Relaxed crystal structures

FeCO3 (R-3c), relaxed in r2SCAN:
{"group": "R-3c", "cell": {"a": 4.679, "c": 15.282}, "sites": [["Fe", "6b", 0, 0, 0], ["C", "6a", 0, 0, 0.25], ["O", "18e", 0.275, 0, 0.25]]}

KFe(CN2)2 (I-42d), relaxed in r2SCAN:
{"group": "I-42d", "cell": {"a": 5.73, "c": 18.797}, "sites": [["Fe", "4a", 0, 0, 0], ["K", "4b", 0, 0, 0.5], ["C", "8d", 0.1658, 0.25, 0.125], ["N", "16e", 0.1721, 0.2022, 0.0617]]}

NaFe(CN2)2 (Pnnm), relaxed in r2SCAN:
{"group": "Pnnm", "cell": {"a": 6.019, "b": 9.435, "c": 3.241}, "sites": [["Fe", "2a", 0, 0, 0], ["Na", "2c", 0, 0.5, 0], ["N", "4g", 0.2793, 0.1289, 0], ["C", "4g", 0.3193, 0.2545, 0], ["N", "4g", 0.3624, 0.3829, 0]]}

LiFe(CN2)2 (Pnnm), relaxed in r2SCAN:
{"group": "Pnnm", "cell": {"a": 5.569, "b": 9.391, "c": 3.17}, "sites": [["Fe", "2a", 0, 0, 0], ["Li", "2c", 0, 0.5, 0], ["N", "4g", 0.3103, 0.1216, 0], ["C", "4g", 0.3302, 0.2499, 0], ["N", "4g", 0.3519, 0.3809, 0]]}

MnFe(CO3)2 (P2/c), relaxed in r2SCAN:
{"group": "P2/c", "cell": {"a": 5.806, "b": 4.698, "c": 7.562, "beta": 105.19}, "sites": [["Fe", "2a", 0, 0, 0], ["Mn", "2b", 0.5, 0.5, 0], ["C", "2f", 0.5, 0.0022, 0.25], ["C", "2e", 0, 0.5076, 0.25], ["O", "2f", 0.5, 0.2753, 0.25], ["O", "4g", 0.3622, 0.8654, 0.1159], ["O", "2e", 0, 0.2353, 0.25], ["O", "4g", 0.1299, 0.6462, 0.3878]]}
